Relaxed structures from a DFT study of an adlayer of SiCl on Si-terminated C49-TiSi2(021) (axes a < c < b)

They can include metastable forms and reference structures, such as a clean host or a free molecule. Learned potentials proposed many of the starting structures, and made any amorphous part.

A slab (ClSi61Ti30), relaxed in rev-vdW-DF2 with the first 50 atoms held:
92
Lattice="11.7086 0 0 -1.6479 11.592 0 0 0 27.5" pbc="T T F"
Si 1.822 2.099 6
Si 10.859 4.418 6
Si 8.188 6.736 6
Si 5.517 9.055 6
Si 2.845 11.373 6
Si 8.806 2.053 6.371
Si 6.135 4.371 6.371
Si 3.464 6.689 6.371
Si 0.793 9.008 6.371
Si 9.83 11.326 6.371
Ti 7.108 0.096 7.026
Ti 4.437 2.414 7.026
Ti 1.766 4.732 7.026
Ti -0.906 7.051 7.026
Ti 8.132 9.369 7.026
Ti 11.299 2.226 7.299
Ti 8.627 4.544 7.299
Ti 5.956 6.863 7.299
Ti 3.285 9.181 7.299
Ti 0.614 11.499 7.299
Si 9.6 0.269 7.954
Si 6.929 2.587 7.954
Si 4.258 4.906 7.954
Si 1.586 7.224 7.954
Si -1.085 9.543 7.954
Si 4.876 0.222 8.325
Si 2.205 2.541 8.325
Si -0.466 4.859 8.325
Si 8.571 7.177 8.325
Si 5.9 9.496 8.325
Si 0.732 0.844 9.162
Si 9.77 3.162 9.162
Si 7.098 5.481 9.162
Si 4.427 7.799 9.162
Si 1.756 10.117 9.162
Si 7.717 0.797 9.533
Si 5.045 3.115 9.533
Si 2.374 5.434 9.533
Si -0.297 7.752 9.533
Si 8.74 10.07 9.533
Ti 3.347 1.158 10.188
Ti 0.676 3.477 10.188
Ti 9.713 5.795 10.188
Ti 7.042 8.114 10.188
Ti 4.371 10.432 10.188
Ti 10.209 0.97 10.46
Ti 7.538 3.289 10.46
Ti 4.866 5.607 10.46
Ti 2.195 7.926 10.46
Ti -0.476 10.244 10.46
Si 5.84 1.333 11.135
Si 3.168 3.65 11.133
Si 0.498 5.97 11.135
Si 9.561 8.283 11.103
Si 6.855 10.632 11.103
Si 1.146 1.321 11.524
Si 10.179 3.639 11.521
Si 7.493 5.923 11.498
Si 4.81 8.252 11.498
Si 2.17 10.59 11.521
Si 8.712 1.951 12.331
Si 6.032 4.248 12.33
Si 3.357 6.57 12.33
Si 0.705 8.9 12.331
Si 9.736 11.219 12.339
Si 7.625 8.785 12.627
Si 3.916 1.814 12.805
Si 1.244 4.133 12.805
Si 10.309 6.464 12.837
Si 4.948 11.116 12.837
Ti 5.912 6.812 13.33
Ti 11.237 2.161 13.36
Ti 8.58 4.489 13.384
Ti 3.237 9.126 13.384
Ti 0.558 11.429 13.36
Ti 10.146 8.999 13.543
Ti 7.482 11.311 13.543
Ti 6.454 2.038 13.612
Ti 3.783 4.359 13.607
Ti 1.109 6.677 13.612
Si 8.385 7.109 14.279
Si 5.858 9.302 14.279
Si 4.787 0.127 14.372
Si 2.124 2.447 14.367
Si -0.548 4.757 14.372
Si 8.866 2.131 14.653
Si 6.198 4.454 14.652
Si 3.537 6.763 14.652
Si 0.862 9.078 14.653
Si 9.925 11.436 14.697
Si 8.15 9.39 15.293
Cl 8.247 9.503 17.376

A slab (ClSi61Ti30), relaxed in rev-vdW-DF2 with the first 50 atoms held:
92
Lattice="11.7086 0 0 -1.6479 11.592 0 0 0 27.5" pbc="T T F"
Si 1.822 2.099 6
Si 10.859 4.418 6
Si 8.188 6.736 6
Si 5.517 9.055 6
Si 2.845 11.373 6
Si 8.806 2.053 6.371
Si 6.135 4.371 6.371
Si 3.464 6.689 6.371
Si 0.793 9.008 6.371
Si 9.83 11.326 6.371
Ti 7.108 0.096 7.026
Ti 4.437 2.414 7.026
Ti 1.766 4.732 7.026
Ti -0.906 7.051 7.026
Ti 8.132 9.369 7.026
Ti 11.299 2.226 7.299
Ti 8.627 4.544 7.299
Ti 5.956 6.863 7.299
Ti 3.285 9.181 7.299
Ti 0.614 11.499 7.299
Si 9.6 0.269 7.954
Si 6.929 2.587 7.954
Si 4.258 4.906 7.954
Si 1.586 7.224 7.954
Si -1.085 9.543 7.954
Si 4.876 0.222 8.325
Si 2.205 2.541 8.325
Si -0.466 4.859 8.325
Si 8.571 7.177 8.325
Si 5.9 9.496 8.325
Si 0.732 0.844 9.162
Si 9.77 3.162 9.162
Si 7.098 5.481 9.162
Si 4.427 7.799 9.162
Si 1.756 10.117 9.162
Si 7.717 0.797 9.533
Si 5.045 3.115 9.533
Si 2.374 5.434 9.533
Si -0.297 7.752 9.533
Si 8.74 10.07 9.533
Ti 3.347 1.158 10.188
Ti 0.676 3.477 10.188
Ti 9.713 5.795 10.188
Ti 7.042 8.114 10.188
Ti 4.371 10.432 10.188
Ti 10.209 0.97 10.46
Ti 7.538 3.289 10.46
Ti 4.866 5.607 10.46
Ti 2.195 7.926 10.46
Ti -0.476 10.244 10.46
Si 5.862 1.332 11.117
Si 3.17 3.655 11.143
Si 0.502 5.976 11.129
Si 9.535 8.288 11.125
Si 6.864 10.606 11.127
Si 1.134 1.312 11.518
Si 10.182 3.642 11.508
Si 7.524 5.966 11.517
Si 4.847 8.287 11.516
Si 2.168 10.603 11.519
Si 8.717 1.945 12.321
Si 6.061 4.27 12.32
Si 3.373 6.598 12.317
Si 0.703 8.914 12.327
Si 9.747 11.242 12.391
Si 3.992 1.797 12.755
Si 1.246 4.169 12.795
Si 10.295 6.457 12.789
Si 7.623 8.775 12.787
Si 4.945 11.093 12.799
Ti 8.593 4.483 13.342
Ti 5.916 6.814 13.334
Ti 3.233 9.133 13.342
Ti 11.231 2.209 13.365
Ti 0.582 11.467 13.38
Ti 6.478 2.044 13.611
Ti 3.831 4.411 13.586
Ti 1.115 6.696 13.62
Ti 10.151 8.97 13.571
Ti 7.462 11.304 13.573
Si 2.295 2.515 14.294
Si 8.492 7.07 14.34
Si 5.817 9.393 14.341
Si 4.826 0.117 14.364
Si -0.567 4.789 14.355
Si 8.902 2.107 14.643
Si 6.235 4.465 14.636
Si 3.547 6.799 14.63
Si 0.845 9.107 14.648
Si 9.848 11.264 14.757
Si 0.73 1.576 15.612
Cl 0.763 1.811 17.671

A slab (Cl5Si65Ti30), relaxed in rev-vdW-DF2 with the first 50 atoms held:
100
Lattice="11.7086 0 0 -1.6479 11.592 0 0 0 27.5" pbc="T T F"
Si 1.822 2.099 6
Si 10.859 4.418 6
Si 8.188 6.736 6
Si 5.517 9.055 6
Si 2.845 11.373 6
Si 8.806 2.053 6.371
Si 6.135 4.371 6.371
Si 3.464 6.689 6.371
Si 0.793 9.008 6.371
Si 9.83 11.326 6.371
Ti 7.108 0.096 7.026
Ti 4.437 2.414 7.026
Ti 1.766 4.732 7.026
Ti -0.906 7.051 7.026
Ti 8.132 9.369 7.026
Ti 11.299 2.226 7.299
Ti 8.627 4.544 7.299
Ti 5.956 6.863 7.299
Ti 3.285 9.181 7.299
Ti 0.614 11.499 7.299
Si 9.6 0.269 7.954
Si 6.929 2.587 7.954
Si 4.258 4.906 7.954
Si 1.586 7.224 7.954
Si -1.085 9.543 7.954
Si 4.876 0.222 8.325
Si 2.205 2.541 8.325
Si -0.466 4.859 8.325
Si 8.571 7.177 8.325
Si 5.9 9.496 8.325
Si 0.732 0.844 9.162
Si 9.77 3.162 9.162
Si 7.098 5.481 9.162
Si 4.427 7.799 9.162
Si 1.756 10.117 9.162
Si 7.717 0.797 9.533
Si 5.045 3.115 9.533
Si 2.374 5.434 9.533
Si -0.297 7.752 9.533
Si 8.74 10.07 9.533
Ti 3.347 1.158 10.188
Ti 0.676 3.477 10.188
Ti 9.713 5.795 10.188
Ti 7.042 8.114 10.188
Ti 4.371 10.432 10.188
Ti 10.209 0.97 10.46
Ti 7.538 3.289 10.46
Ti 4.866 5.607 10.46
Ti 2.195 7.926 10.46
Ti -0.476 10.244 10.46
Si 5.859 1.354 11.07
Si 3.153 3.658 11.109
Si 0.513 5.962 11.089
Si 9.525 8.302 11.089
Si 6.872 10.591 11.109
Si 1.141 1.308 11.523
Si 10.157 3.611 11.504
Si 7.488 5.928 11.504
Si 4.829 8.269 11.523
Si 2.154 10.576 11.534
Si 8.71 1.933 12.355
Si 6.03 4.258 12.355
Si 3.384 6.614 12.37
Si 0.703 8.904 12.366
Si 9.767 11.236 12.37
Si 3.969 1.788 12.64
Si 10.273 6.44 12.616
Si 4.907 11.136 12.64
Si 1.261 4.16 12.831
Si 7.635 8.789 12.831
Ti 11.226 2.195 13.398
Ti 8.575 4.485 13.367
Ti 5.936 6.786 13.399
Ti 3.247 9.148 13.444
Ti 0.586 11.457 13.445
Ti 3.777 4.381 13.507
Ti 1.062 6.676 13.501
Ti 10.154 8.946 13.501
Ti 7.501 11.311 13.507
Ti 6.444 2.028 13.557
Si 2.307 2.43 14.279
Si -0.656 4.8 14.267
Si 8.539 6.981 14.267
Si 5.776 9.582 14.279
Si 4.843 0.185 14.382
Si 8.943 2.159 14.734
Si 6.222 4.521 14.735
Si 3.349 6.691 14.738
Si 9.849 11.213 14.739
Si 0.854 9.079 14.756
Si 7.42 0.363 15.33
Si 4.657 2.759 15.33
Si -0.876 7.085 15.293
Si 0.679 1.533 15.614
Si 5.114 7.845 15.615
Cl 7.394 0.259 17.405
Cl 4.558 2.72 17.405
Cl -0.796 7.177 17.373
Cl 0.813 1.735 17.666
Cl 5.29 8.01 17.666

A slab (Cl5Si65Ti30), relaxed in rev-vdW-DF2 with the first 50 atoms held:
100
Lattice="11.7086 0 0 -1.6479 11.592 0 0 0 27.5" pbc="T T F"
Si 1.822 2.099 6
Si 10.859 4.418 6
Si 8.188 6.736 6
Si 5.517 9.055 6
Si 2.845 11.373 6
Si 8.806 2.053 6.371
Si 6.135 4.371 6.371
Si 3.464 6.689 6.371
Si 0.793 9.008 6.371
Si 9.83 11.326 6.371
Ti 7.108 0.096 7.026
Ti 4.437 2.414 7.026
Ti 1.766 4.732 7.026
Ti -0.906 7.051 7.026
Ti 8.132 9.369 7.026
Ti 11.299 2.226 7.299
Ti 8.627 4.544 7.299
Ti 5.956 6.863 7.299
Ti 3.285 9.181 7.299
Ti 0.614 11.499 7.299
Si 9.6 0.269 7.954
Si 6.929 2.587 7.954
Si 4.258 4.906 7.954
Si 1.586 7.224 7.954
Si -1.085 9.543 7.954
Si 4.876 0.222 8.325
Si 2.205 2.541 8.325
Si -0.466 4.859 8.325
Si 8.571 7.177 8.325
Si 5.9 9.496 8.325
Si 0.732 0.844 9.162
Si 9.77 3.162 9.162
Si 7.098 5.481 9.162
Si 4.427 7.799 9.162
Si 1.756 10.117 9.162
Si 7.717 0.797 9.533
Si 5.045 3.115 9.533
Si 2.374 5.434 9.533
Si -0.297 7.752 9.533
Si 8.74 10.07 9.533
Ti 3.347 1.158 10.188
Ti 0.676 3.477 10.188
Ti 9.713 5.795 10.188
Ti 7.042 8.114 10.188
Ti 4.371 10.432 10.188
Ti 10.209 0.97 10.46
Ti 7.538 3.289 10.46
Ti 4.866 5.607 10.46
Ti 2.195 7.926 10.46
Ti -0.476 10.244 10.46
Si 5.858 1.335 11.089
Si 3.164 3.669 11.095
Si 0.525 5.955 11.101
Si 9.526 8.316 11.098
Si 6.862 10.604 11.134
Si 1.127 1.3 11.484
Si 10.178 3.626 11.52
Si 7.494 5.955 11.524
Si 4.834 8.274 11.51
Si 2.145 10.564 11.498
Si 9.736 11.223 12.314
Si 8.733 1.97 12.381
Si 6.05 4.279 12.352
Si 3.394 6.6 12.362
Si 0.694 8.9 12.366
Si 3.911 1.806 12.615
Si 10.307 6.483 12.61
Si 1.262 4.166 12.837
Si 7.657 8.756 12.797
Si 4.969 11.123 12.79
Ti 0.561 11.464 13.339
Ti 11.303 2.137 13.386
Ti 8.62 4.524 13.389
Ti 5.873 6.853 13.412
Ti 3.238 9.16 13.393
Ti 6.405 2.038 13.51
Ti 3.8 4.296 13.517
Ti 1.123 6.695 13.511
Ti 7.518 11.338 13.545
Ti 10.161 9.03 13.551
Si 4.704 0.129 14.247
Si 2.129 2.343 14.247
Si -0.568 4.957 14.316
Si 8.673 7.078 14.33
Si 5.954 9.504 14.32
Si 9.899 11.412 14.644
Si 6.17 4.337 14.719
Si 3.437 6.566 14.726
Si 8.702 2.08 14.752
Si 0.962 9.169 14.756
Si 4.347 2.313 15.296
Si -0.55 7.419 15.343
Si 10.507 3.196 15.614
Si 4.412 8.452 15.591
Si 7.088 6.185 15.684
Cl 4.505 2.483 17.367
Cl -0.696 7.249 17.404
Cl 4.389 8.657 17.646
Cl 10.745 3.26 17.669
Cl 7.224 6.287 17.744

A slab (Cl5Si65Ti30), relaxed in rev-vdW-DF2 with the first 50 atoms held:
100
Lattice="11.7086 0 0 -1.6479 11.592 0 0 0 27.5" pbc="T T F"
Si 1.822 2.099 6
Si 10.859 4.418 6
Si 8.188 6.736 6
Si 5.517 9.055 6
Si 2.845 11.373 6
Si 8.806 2.053 6.371
Si 6.135 4.371 6.371
Si 3.464 6.689 6.371
Si 0.793 9.008 6.371
Si 9.83 11.326 6.371
Ti 7.108 0.096 7.026
Ti 4.437 2.414 7.026
Ti 1.766 4.732 7.026
Ti -0.906 7.051 7.026
Ti 8.132 9.369 7.026
Ti 11.299 2.226 7.299
Ti 8.627 4.544 7.299
Ti 5.956 6.863 7.299
Ti 3.285 9.181 7.299
Ti 0.614 11.499 7.299
Si 9.6 0.269 7.954
Si 6.929 2.587 7.954
Si 4.258 4.906 7.954
Si 1.586 7.224 7.954
Si -1.085 9.543 7.954
Si 4.876 0.222 8.325
Si 2.205 2.541 8.325
Si -0.466 4.859 8.325
Si 8.571 7.177 8.325
Si 5.9 9.496 8.325
Si 0.732 0.844 9.162
Si 9.77 3.162 9.162
Si 7.098 5.481 9.162
Si 4.427 7.799 9.162
Si 1.756 10.117 9.162
Si 7.717 0.797 9.533
Si 5.045 3.115 9.533
Si 2.374 5.434 9.533
Si -0.297 7.752 9.533
Si 8.74 10.07 9.533
Ti 3.347 1.158 10.188
Ti 0.676 3.477 10.188
Ti 9.713 5.795 10.188
Ti 7.042 8.114 10.188
Ti 4.371 10.432 10.188
Ti 10.209 0.97 10.46
Ti 7.538 3.289 10.46
Ti 4.866 5.607 10.46
Ti 2.195 7.926 10.46
Ti -0.476 10.244 10.46
Si 5.858 1.33 11.1
Si 3.148 3.669 11.123
Si 0.522 5.951 11.127
Si 9.542 8.3 11.09
Si 6.857 10.601 11.13
Si 1.155 1.305 11.482
Si 10.166 3.644 11.482
Si 7.473 5.939 11.515
Si 4.826 8.265 11.536
Si 2.15 10.557 11.507
Si 8.73 1.973 12.338
Si 0.686 8.875 12.346
Si 9.763 11.24 12.338
Si 6.025 4.254 12.356
Si 3.381 6.599 12.39
Si 3.943 1.812 12.629
Si 10.282 6.471 12.633
Si 7.679 8.758 12.787
Si 4.94 11.122 12.829
Si 1.242 4.123 12.91
Ti 11.238 2.154 13.178
Ti 8.586 4.514 13.33
Ti 0.59 11.449 13.329
Ti 3.206 9.161 13.444
Ti 6.498 2.047 13.529
Ti 3.784 4.309 13.547
Ti 5.924 6.814 13.455
Ti 10.152 9.038 13.526
Ti 7.504 11.343 13.523
Ti 1.082 6.667 13.556
Si 4.7 0.214 14.307
Si 8.595 7.002 14.31
Si 5.992 9.483 14.324
Si 2.174 2.347 14.369
Si -0.642 4.799 14.371
Si 8.915 2.056 14.711
Si 6.246 4.451 14.74
Si 0.852 9.123 14.726
Si 9.816 11.431 14.711
Si 3.456 6.585 14.753
Si 4.632 2.574 15.314
Si -0.759 7.27 15.312
Si 4.489 8.421 15.612
Si 0.67 1.615 16.04
Si 10.545 3.207 16.041
Cl 4.722 2.607 17.391
Cl -0.741 7.369 17.39
Cl 4.614 8.579 17.668
Cl 1.445 0.913 17.85
Cl 9.751 3.883 17.852

A slab (Cl7Si67Ti30), relaxed in rev-vdW-DF2 with the first 50 atoms held:
104
Lattice="11.7086 0 0 -1.6479 11.592 0 0 0 27.5" pbc="T T F"
Si 1.822 2.099 6
Si 10.859 4.418 6
Si 8.188 6.736 6
Si 5.517 9.055 6
Si 2.845 11.373 6
Si 8.806 2.053 6.371
Si 6.135 4.371 6.371
Si 3.464 6.689 6.371
Si 0.793 9.008 6.371
Si 9.83 11.326 6.371
Ti 7.108 0.096 7.026
Ti 4.437 2.414 7.026
Ti 1.766 4.732 7.026
Ti -0.906 7.051 7.026
Ti 8.132 9.369 7.026
Ti 11.299 2.226 7.299
Ti 8.627 4.544 7.299
Ti 5.956 6.863 7.299
Ti 3.285 9.181 7.299
Ti 0.614 11.499 7.299
Si 9.6 0.269 7.954
Si 6.929 2.587 7.954
Si 4.258 4.906 7.954
Si 1.586 7.224 7.954
Si -1.085 9.543 7.954
Si 4.876 0.222 8.325
Si 2.205 2.541 8.325
Si -0.466 4.859 8.325
Si 8.571 7.177 8.325
Si 5.9 9.496 8.325
Si 0.732 0.844 9.162
Si 9.77 3.162 9.162
Si 7.098 5.481 9.162
Si 4.427 7.799 9.162
Si 1.756 10.117 9.162
Si 7.717 0.797 9.533
Si 5.045 3.115 9.533
Si 2.374 5.434 9.533
Si -0.297 7.752 9.533
Si 8.74 10.07 9.533
Ti 3.347 1.158 10.188
Ti 0.676 3.477 10.188
Ti 9.713 5.795 10.188
Ti 7.042 8.114 10.188
Ti 4.371 10.432 10.188
Ti 10.209 0.97 10.46
Ti 7.538 3.289 10.46
Ti 4.866 5.607 10.46
Ti 2.195 7.926 10.46
Ti -0.476 10.244 10.46
Si 5.857 1.337 11.087
Si 3.177 3.672 11.099
Si 0.508 5.984 11.121
Si 9.537 8.292 11.091
Si 6.858 10.612 11.081
Si 1.12 1.302 11.525
Si 10.187 3.644 11.518
Si 7.508 5.913 11.481
Si 4.785 8.235 11.492
Si 2.157 10.577 11.468
Si 8.733 1.993 12.346
Si 0.717 8.888 12.313
Si 6.034 4.258 12.357
Si 9.769 11.255 12.46
Si 3.93 1.797 12.646
Si 3.429 6.643 12.552
Si 1.277 4.149 12.696
Si 7.629 8.817 12.745
Si 10.294 6.474 12.798
Si 4.961 11.118 12.808
Ti 5.995 6.828 13.28
Ti 0.659 11.442 13.339
Ti 11.258 2.227 13.434
Ti 8.583 4.523 13.374
Ti 3.216 9.214 13.359
Ti 6.462 2.044 13.506
Ti 10.173 9 13.498
Ti 7.446 11.342 13.468
Ti 3.777 4.31 13.559
Ti 1.123 6.71 13.583
Si 4.742 0.166 14.286
Si 2.154 2.447 14.263
Si -0.394 4.813 14.303
Si 8.43 7.05 14.268
Si 5.702 9.29 14.281
Si 0.78 9.166 14.646
Si 8.817 1.956 14.713
Si 6.346 4.401 14.817
Si 9.435 11.121 14.974
Si 4.715 2.53 15.317
Si 4.776 6.106 15.346
Si 2.449 5.518 15.464
Si 2.766 7.955 15.505
Si 1.312 0.64 15.566
Si 9.71 3.871 15.609
Si 9.117 8.757 15.863
Si 7.243 10.181 15.86
Cl 1.877 4.802 17.325
Cl 4.812 2.476 17.389
Cl 2.517 8.506 17.514
Cl 1.57 0.919 17.596
Cl 9.927 8.021 17.622
Cl 6.43 10.933 17.614
Cl 9.821 3.956 17.667

A slab (Cl7Si67Ti30), relaxed in rev-vdW-DF2 with the first 50 atoms held:
104
Lattice="11.7086 0 0 -1.6479 11.592 0 0 0 27.5" pbc="T T F"
Si 1.822 2.099 6
Si 10.859 4.418 6
Si 8.188 6.736 6
Si 5.517 9.055 6
Si 2.845 11.373 6
Si 8.806 2.053 6.371
Si 6.135 4.371 6.371
Si 3.464 6.689 6.371
Si 0.793 9.008 6.371
Si 9.83 11.326 6.371
Ti 7.108 0.096 7.026
Ti 4.437 2.414 7.026
Ti 1.766 4.732 7.026
Ti -0.906 7.051 7.026
Ti 8.132 9.369 7.026
Ti 11.299 2.226 7.299
Ti 8.627 4.544 7.299
Ti 5.956 6.863 7.299
Ti 3.285 9.181 7.299
Ti 0.614 11.499 7.299
Si 9.6 0.269 7.954
Si 6.929 2.587 7.954
Si 4.258 4.906 7.954
Si 1.586 7.224 7.954
Si -1.085 9.543 7.954
Si 4.876 0.222 8.325
Si 2.205 2.541 8.325
Si -0.466 4.859 8.325
Si 8.571 7.177 8.325
Si 5.9 9.496 8.325
Si 0.732 0.844 9.162
Si 9.77 3.162 9.162
Si 7.098 5.481 9.162
Si 4.427 7.799 9.162
Si 1.756 10.117 9.162
Si 7.717 0.797 9.533
Si 5.045 3.115 9.533
Si 2.374 5.434 9.533
Si -0.297 7.752 9.533
Si 8.74 10.07 9.533
Ti 3.347 1.158 10.188
Ti 0.676 3.477 10.188
Ti 9.713 5.795 10.188
Ti 7.042 8.114 10.188
Ti 4.371 10.432 10.188
Ti 10.209 0.97 10.46
Ti 7.538 3.289 10.46
Ti 4.866 5.607 10.46
Ti 2.195 7.926 10.46
Ti -0.476 10.244 10.46
Si 5.857 1.336 11.089
Si 3.162 3.666 11.113
Si 0.504 5.981 11.139
Si 9.528 8.289 11.107
Si 6.859 10.621 11.091
Si 1.114 1.289 11.515
Si 10.208 3.634 11.484
Si 7.487 5.951 11.492
Si 4.825 8.252 11.491
Si 2.157 10.564 11.484
Si 8.742 1.994 12.336
Si 6.031 4.259 12.315
Si 3.366 6.599 12.368
Si 0.725 8.883 12.385
Si 9.753 11.222 12.427
Si 3.928 1.817 12.648
Si 1.258 4.159 12.791
Si 10.316 6.457 12.782
Si 7.593 8.822 12.759
Si 4.965 11.131 12.841
Ti 8.62 4.48 13.225
Ti 0.644 11.453 13.322
Ti 11.262 2.196 13.377
Ti 5.935 6.814 13.356
Ti 3.285 9.184 13.36
Ti 6.489 2.057 13.5
Ti 3.801 4.331 13.539
Ti 10.135 8.991 13.511
Ti 7.434 11.391 13.497
Ti 1.14 6.68 13.611
Si 4.719 0.187 14.296
Si 2.142 2.461 14.294
Si -0.542 4.787 14.326
Si 8.447 7.068 14.278
Si 5.766 9.322 14.316
Si 8.838 2.158 14.703
Si 6.252 4.41 14.681
Si 3.643 6.631 14.729
Si 0.644 9.203 14.751
Si 9.488 11.275 14.904
Si 4.667 2.582 15.301
Si 1.423 0.627 15.58
Si 2.643 8.52 15.682
Si 9.343 4.295 15.819
Si 9.27 8.949 15.876
Si 7.305 10.239 15.892
Si 7.478 5.856 16.116
Cl 4.814 2.671 17.376
Cl 1.75 0.72 17.617
Cl 10.191 3.757 17.648
Cl 6.439 10.969 17.629
Cl 10.094 8.28 17.662
Cl 2.799 8.604 17.736
Cl 6.493 6.728 17.759

A slab (Cl7Si67Ti30), relaxed in rev-vdW-DF2 with the first 50 atoms held:
104
Lattice="11.7086 0 0 -1.6479 11.592 0 0 0 27.5" pbc="T T F"
Si 1.822 2.099 6
Si 10.859 4.418 6
Si 8.188 6.736 6
Si 5.517 9.055 6
Si 2.845 11.373 6
Si 8.806 2.053 6.371
Si 6.135 4.371 6.371
Si 3.464 6.689 6.371
Si 0.793 9.008 6.371
Si 9.83 11.326 6.371
Ti 7.108 0.096 7.026
Ti 4.437 2.414 7.026
Ti 1.766 4.732 7.026
Ti -0.906 7.051 7.026
Ti 8.132 9.369 7.026
Ti 11.299 2.226 7.299
Ti 8.627 4.544 7.299
Ti 5.956 6.863 7.299
Ti 3.285 9.181 7.299
Ti 0.614 11.499 7.299
Si 9.6 0.269 7.954
Si 6.929 2.587 7.954
Si 4.258 4.906 7.954
Si 1.586 7.224 7.954
Si -1.085 9.543 7.954
Si 4.876 0.222 8.325
Si 2.205 2.541 8.325
Si -0.466 4.859 8.325
Si 8.571 7.177 8.325
Si 5.9 9.496 8.325
Si 0.732 0.844 9.162
Si 9.77 3.162 9.162
Si 7.098 5.481 9.162
Si 4.427 7.799 9.162
Si 1.756 10.117 9.162
Si 7.717 0.797 9.533
Si 5.045 3.115 9.533
Si 2.374 5.434 9.533
Si -0.297 7.752 9.533
Si 8.74 10.07 9.533
Ti 3.347 1.158 10.188
Ti 0.676 3.477 10.188
Ti 9.713 5.795 10.188
Ti 7.042 8.114 10.188
Ti 4.371 10.432 10.188
Ti 10.209 0.97 10.46
Ti 7.538 3.289 10.46
Ti 4.866 5.607 10.46
Ti 2.195 7.926 10.46
Ti -0.476 10.244 10.46
Si 5.848 1.341 11.095
Si 3.163 3.661 11.128
Si 0.505 5.989 11.094
Si 9.51 8.307 11.11
Si 6.876 10.595 11.104
Si 1.131 1.313 11.509
Si 10.177 3.611 11.514
Si 7.516 5.9 11.462
Si 4.813 8.259 11.49
Si 2.15 10.573 11.518
Si 6.043 4.238 12.346
Si 8.722 1.947 12.362
Si 3.367 6.63 12.447
Si 0.697 8.914 12.396
Si 9.757 11.239 12.36
Si 10.289 6.474 12.621
Si 4.949 11.126 12.62
Si 3.957 1.824 12.727
Si 1.221 4.205 12.726
Si 7.592 8.799 12.836
Ti 5.968 6.763 13.201
Ti 11.28 2.201 13.423
Ti 8.613 4.513 13.366
Ti 3.291 9.16 13.394
Ti 0.605 11.513 13.382
Ti 10.116 8.988 13.522
Ti 7.452 11.323 13.508
Ti 6.45 2.027 13.568
Ti 3.779 4.411 13.592
Ti 1.033 6.688 13.586
Si 2.15 2.558 14.238
Si 4.888 0.058 14.319
Si -0.646 4.845 14.297
Si 8.46 7.022 14.39
Si 5.726 9.554 14.466
Si 8.915 2.172 14.742
Si 6.37 4.608 14.697
Si 9.735 11.344 14.716
Si 0.643 9.348 14.812
Si 4.229 6.843 14.889
Si -0.931 7.253 15.309
Si 7.32 0.354 15.353
Si 4.856 2.94 15.375
Si 2.331 5.441 15.443
Si 1.367 0.965 15.639
Si 2.331 7.986 15.642
Si 6.585 7.723 15.661
Cl 7.38 0.264 17.428
Cl 4.709 2.683 17.418
Cl 1.883 4.824 17.363
Cl -0.969 7.281 17.386
Cl 6.293 7.007 17.608
Cl 1.476 0.971 17.702
Cl 2.559 8.433 17.658

A slab (Cl10Si70Ti30), relaxed in rev-vdW-DF2 with the first 50 atoms held:
110
Lattice="11.7086 0 0 -1.6479 11.592 0 0 0 27.5" pbc="T T F"
Si 1.822 2.099 6
Si 10.859 4.418 6
Si 8.188 6.736 6
Si 5.517 9.055 6
Si 2.845 11.373 6
Si 8.806 2.053 6.371
Si 6.135 4.371 6.371
Si 3.464 6.689 6.371
Si 0.793 9.008 6.371
Si 9.83 11.326 6.371
Ti 7.108 0.096 7.026
Ti 4.437 2.414 7.026
Ti 1.766 4.732 7.026
Ti -0.906 7.051 7.026
Ti 8.132 9.369 7.026
Ti 11.299 2.226 7.299
Ti 8.627 4.544 7.299
Ti 5.956 6.863 7.299
Ti 3.285 9.181 7.299
Ti 0.614 11.499 7.299
Si 9.6 0.269 7.954
Si 6.929 2.587 7.954
Si 4.258 4.906 7.954
Si 1.586 7.224 7.954
Si -1.085 9.543 7.954
Si 4.876 0.222 8.325
Si 2.205 2.541 8.325
Si -0.466 4.859 8.325
Si 8.571 7.177 8.325
Si 5.9 9.496 8.325
Si 0.732 0.844 9.162
Si 9.77 3.162 9.162
Si 7.098 5.481 9.162
Si 4.427 7.799 9.162
Si 1.756 10.117 9.162
Si 7.717 0.797 9.533
Si 5.045 3.115 9.533
Si 2.374 5.434 9.533
Si -0.297 7.752 9.533
Si 8.74 10.07 9.533
Ti 3.347 1.158 10.188
Ti 0.676 3.477 10.188
Ti 9.713 5.795 10.188
Ti 7.042 8.114 10.188
Ti 4.371 10.432 10.188
Ti 10.209 0.97 10.46
Ti 7.538 3.289 10.46
Ti 4.866 5.607 10.46
Ti 2.195 7.926 10.46
Ti -0.476 10.244 10.46
Si 5.848 1.327 11.11
Si 3.174 3.665 11.089
Si 0.484 5.965 11.09
Si 9.556 8.305 11.117
Si 6.85 10.622 11.107
Si 1.115 1.302 11.493
Si 10.175 3.604 11.5
Si 7.476 5.912 11.477
Si 4.825 8.257 11.49
Si 2.148 10.557 11.492
Si 3.362 6.575 12.309
Si 8.734 1.935 12.359
Si 6.017 4.266 12.376
Si 0.674 8.902 12.369
Si 9.773 11.212 12.401
Si 3.939 1.911 12.729
Si 10.27 6.508 12.744
Si 7.678 8.824 12.681
Si 1.273 4.149 12.752
Si 4.96 11.129 12.818
Ti 8.618 4.534 13.338
Ti 5.901 6.798 13.311
Ti 0.636 11.52 13.328
Ti 11.247 2.198 13.41
Ti 3.299 9.187 13.384
Ti 6.487 2.095 13.513
Ti 3.749 4.41 13.49
Ti 1.122 6.659 13.467
Ti 7.471 11.27 13.531
Ti 10.158 8.976 13.622
Si -0.562 4.745 14.232
Si 8.302 7.059 14.217
Si 2.075 2.4 14.269
Si 5.862 9.154 14.306
Si 4.714 0.169 14.369
Si 3.428 6.95 14.643
Si 8.784 2.055 14.736
Si 1.117 9.036 14.744
Si 6.519 4.372 14.773
Si 9.669 11.446 14.781
Si 0.115 6.947 15.717
Si -0.001 10.843 15.676
Si 5.451 2.067 15.828
Si 4.752 5.439 15.807
Si 4.171 10.152 15.776
Si 6.403 11.002 15.801
Si 10.618 3.003 15.93
Si 3.486 3.288 15.99
Si 9.03 4.761 16.006
Si 9.541 7.088 16.212
Cl 0.987 6.786 17.602
Cl 3.546 9.482 17.627
Cl 6.063 1.47 17.727
Cl 11.122 2.08 17.73
Cl 7.883 4.369 17.746
Cl 7.18 10.78 17.708
Cl 0.181 10.976 17.722
Cl 2.503 3.483 17.795
Cl 4.9 6.118 17.76
Cl 9.085 8.048 17.969
